Relaxed structures: P63mc AlN(10-10) on P-3m1 Sm2O2S(01-11)

4 cells of AlN(10-10) on 2 of Sm2O2S(01-11), with [2-423] along [1-213]; the film is strained by −0.9% and −4.3% in the plane and +1.8% along its normal. The learned potential PET-MAD placed the film on the substrate, for up to three pairs of terminations. DFT then relaxed up to 6 Å on each side of the interface, with the rest of the substrate held and the rest of the film rigid, and the same atoms of each slab alone.

The interface (56 Al, 56 N, 24 O, 12 S and 24 Sm atoms), relaxed in r2SCAN+rVV10:
172
Lattice="-1.946 7.5179 0 -7.7838 0 0 0 0 50.4" pbc="T T F"
O -7.784 3.267 7.572
O -3.892 3.267 7.572
Sm -5.839 2.297 8.113
Sm -1.947 2.297 8.113
S -5.836 7.441 8.113
S -1.944 7.441 8.113
Sm -7.785 5.283 8.503
Sm -3.893 5.283 8.503
O -5.838 4.319 9.179
O -1.946 4.319 9.179
O -5.836 1.729 10.27
O -1.944 1.729 10.27
Sm -7.784 0.71 10.919
Sm -3.892 0.71 10.919
S -7.785 6.01 11.151
S -3.893 6.01 11.151
Sm -5.836 3.784 11.319
Sm -1.944 3.784 11.319
O -7.782 2.792 11.974
O -3.89 2.792 11.974
O -7.784 0.251 13.124
O -3.892 0.251 13.124
Sm -7.784 6.726 13.858
Sm -3.892 6.726 13.858
S -5.838 4.533 14.015
S -1.946 4.533 14.015
Sm -7.784 2.341 14.172
Sm -3.892 2.341 14.172
O -5.838 1.298 14.906
O -1.946 1.298 14.906
O -7.784 6.258 16.137
O -3.892 6.258 16.137
Sm -5.838 5.215 16.871
Sm -1.946 5.215 16.871
S -7.784 3.022 17.028
S -3.892 3.022 17.028
Sm -5.838 0.83 17.185
Sm -1.946 0.83 17.185
O -5.838 7.305 17.919
O -1.946 7.305 17.919
O -1.893 4.759 19.144
O -5.862 4.76 19.167
Sm -7.765 3.691 19.942
Sm -3.897 3.751 19.855
S -1.926 1.51 19.986
S -5.85 1.502 20.123
Sm -5.825 6.838 20.201
Sm -1.908 6.836 20.175
O -7.791 5.786 21.001
O -3.811 5.853 20.962
O -3.89 3.286 21.992
O -7.979 3.309 22.303
Sm -2.05 2.031 22.7
S -5.756 7.384 22.918
Sm -7.663 5.286 23.209
Sm -3.806 5.303 23.314
S -7.69 0.051 23.465
Sm -5.531 2.112 23.492
O -5.72 4.449 24.047
O -3.339 2.889 24.279
N -1.351 4.727 25.627
N -6.77 2.665 25.712
N -3.908 6.388 25.697
Al -0.827 0.301 25.773
N -4.513 0.789 25.829
Al -5.696 4.161 25.849
Al -3.368 2.233 25.884
Al -8.125 6.121 26.177
Al -8.327 3.245 26.519
N -1.709 1.753 26.587
Al -2.963 5.108 26.636
Al -5.409 7.008 26.616
Al -5.959 1.392 26.753
N -4.143 3.666 26.771
N -6.537 5.525 26.762
N -9.086 7.469 26.829
N -8.055 3.628 28.433
Al -2.013 1.372 28.47
N -2.68 5.513 28.495
N -5.101 7.415 28.469
N -5.609 1.785 28.554
Al -4.459 3.25 28.552
Al -6.888 5.09 28.552
Al -9.361 7.003 28.601
Al -4.681 0.427 29.423
Al -7.149 2.313 29.432
N -2.918 2.696 29.436
Al -1.778 4.17 29.418
Al -4.215 6.072 29.417
N -7.789 6.461 29.444
N -0.518 0.847 29.46
N -5.362 4.596 29.465
Al -0.811 0.423 31.248
N -4.39 0.827 31.241
Al -3.244 2.303 31.248
N -6.822 2.706 31.241
Al -5.676 4.182 31.248
N -1.471 4.586 31.241
Al -8.108 6.062 31.248
N -3.903 6.465 31.241
Al -5.919 1.363 32.171
N -1.714 1.767 32.178
Al -8.352 3.242 32.171
N -4.147 3.646 32.178
Al -3 5.122 32.171
N -6.579 5.526 32.178
Al -5.433 7.001 32.171
N -9.012 7.405 32.178
Al -2.027 1.363 33.983
N -5.606 1.767 33.976
Al -4.46 3.242 33.983
N -8.038 3.646 33.976
Al -6.892 5.122 33.983
N -2.687 5.526 33.976
Al -9.325 7.001 33.983
N -5.12 7.405 33.976
Al -4.703 0.423 34.905
N -0.498 0.827 34.912
Al -7.136 2.302 34.905
N -2.931 2.706 34.912
Al -1.784 4.182 34.905
N -5.363 4.586 34.912
Al -4.217 6.061 34.905
N -7.796 6.465 34.912
Al -0.811 0.423 36.717
N -4.39 0.827 36.71
Al -3.244 2.303 36.717
N -6.822 2.706 36.71
Al -5.676 4.182 36.717
N -1.471 4.586 36.71
Al -8.108 6.062 36.717
N -3.903 6.465 36.71
Al -5.919 1.363 37.639
N -1.714 1.767 37.647
Al -8.352 3.242 37.639
N -4.147 3.646 37.647
Al -3 5.122 37.639
N -6.579 5.526 37.647
Al -5.433 7.001 37.639
N -9.012 7.405 37.647
N -5.601 1.771 39.442
N -8.034 3.65 39.442
N -2.683 5.529 39.442
N -5.115 7.409 39.442
Al -2.02 1.369 39.458
Al -4.453 3.249 39.458
Al -6.885 5.128 39.458
Al -9.318 7.008 39.458
Al -4.709 0.413 40.332
Al -7.141 2.293 40.332
Al -1.79 4.172 40.332
Al -4.222 6.052 40.332
N -0.498 0.825 40.383
N -2.93 2.704 40.383
N -5.363 4.584 40.383
N -7.795 6.463 40.383
N -4.374 0.842 42.169
N -6.806 2.721 42.169
N -1.455 4.601 42.169
N -3.888 6.48 42.169
Al -0.797 0.435 42.258
Al -3.23 2.315 42.258
Al -5.662 4.194 42.258
Al -8.095 6.074 42.258
Al -5.986 1.27 42.88
Al -8.419 3.15 42.88
Al -3.067 5.029 42.88
Al -5.5 6.909 42.88
N -1.708 1.77 43.098
N -4.141 3.649 43.098
N -6.573 5.529 43.098
N -9.006 7.408 43.098

The strained slab of P63mc AlN(10-10) alone (56 Al and 56 N atoms), relaxed in r2SCAN+rVV10:
112
Lattice="-1.946 7.5179 0 -7.7838 0 0 0 0 30.72" pbc="T T F"
N -4.326 0.764 6.698
N -6.758 2.644 6.698
N -1.407 4.523 6.698
N -3.84 6.403 6.698
Al -0.821 0.265 6.917
Al -3.253 2.145 6.917
Al -5.686 4.024 6.917
Al -8.118 5.903 6.917
Al -5.848 1.309 7.537
Al -8.281 3.188 7.538
Al -2.929 5.067 7.538
Al -5.362 6.947 7.538
N -1.641 1.718 7.636
N -4.073 3.597 7.636
N -6.506 5.476 7.636
N -8.938 7.356 7.636
N -5.548 1.698 9.416
N -7.98 3.577 9.416
N -2.629 5.457 9.416
N -5.061 7.336 9.416
Al -1.975 1.286 9.466
Al -4.407 3.165 9.466
Al -6.84 5.045 9.466
Al -9.272 6.924 9.466
Al -4.639 0.361 10.339
Al -7.072 2.24 10.339
Al -1.72 4.12 10.339
Al -4.153 5.999 10.339
N -0.437 0.762 10.363
N -2.869 2.642 10.363
N -5.302 4.521 10.363
N -7.734 6.401 10.363
Al -0.754 0.354 12.165
N -4.332 0.758 12.157
Al -3.186 2.234 12.165
N -6.765 2.638 12.157
Al -5.619 4.113 12.165
N -1.413 4.517 12.157
Al -8.051 5.993 12.165
N -3.846 6.397 12.157
Al -5.862 1.294 13.087
N -1.657 1.698 13.094
Al -8.294 3.173 13.087
N -4.09 3.577 13.094
Al -2.943 5.053 13.087
N -6.522 5.457 13.094
Al -5.376 6.932 13.087
N -8.954 7.336 13.094
Al -1.97 1.294 14.899
N -5.549 1.698 14.892
Al -4.402 3.174 14.899
N -7.981 3.577 14.892
Al -6.835 5.053 14.899
N -2.63 5.457 14.892
Al -9.267 6.933 14.899
N -5.062 7.336 14.892
Al -4.646 0.354 15.821
N -0.441 0.758 15.829
Al -7.078 2.234 15.821
N -2.873 2.638 15.829
Al -1.727 4.113 15.821
N -5.306 4.517 15.829
Al -4.159 5.993 15.821
N -7.738 6.397 15.829
Al -0.754 0.354 17.633
N -4.332 0.758 17.626
Al -3.186 2.234 17.633
N -6.765 2.638 17.626
Al -5.619 4.113 17.633
N -1.413 4.517 17.626
Al -8.051 5.993 17.633
N -3.846 6.397 17.626
Al -5.862 1.294 18.556
N -1.657 1.698 18.563
Al -8.294 3.173 18.556
N -4.09 3.577 18.563
Al -2.943 5.053 18.556
N -6.522 5.457 18.563
Al -5.376 6.932 18.556
N -8.954 7.336 18.563
Al -1.963 1.301 20.374
N -5.544 1.702 20.358
Al -4.395 3.18 20.374
N -7.976 3.581 20.358
Al -6.828 5.06 20.374
N -2.625 5.461 20.358
Al -9.26 6.939 20.374
N -5.058 7.34 20.358
Al -4.651 0.345 21.249
Al -7.084 2.224 21.249
Al -1.732 4.104 21.249
Al -4.165 5.983 21.249
N -0.441 0.756 21.299
N -2.873 2.635 21.299
N -5.305 4.515 21.299
N -7.738 6.395 21.299
N -4.317 0.773 23.085
N -6.749 2.653 23.085
N -1.398 4.532 23.085
N -3.83 6.412 23.085
Al -0.74 0.367 23.174
Al -3.172 2.246 23.174
Al -5.605 4.126 23.174
Al -8.037 6.005 23.174
Al -5.929 1.202 23.796
Al -8.361 3.081 23.796
Al -3.01 4.96 23.796
Al -5.442 6.84 23.796
N -1.651 1.701 24.014
N -4.083 3.58 24.014
N -6.516 5.46 24.014
N -8.948 7.339 24.014
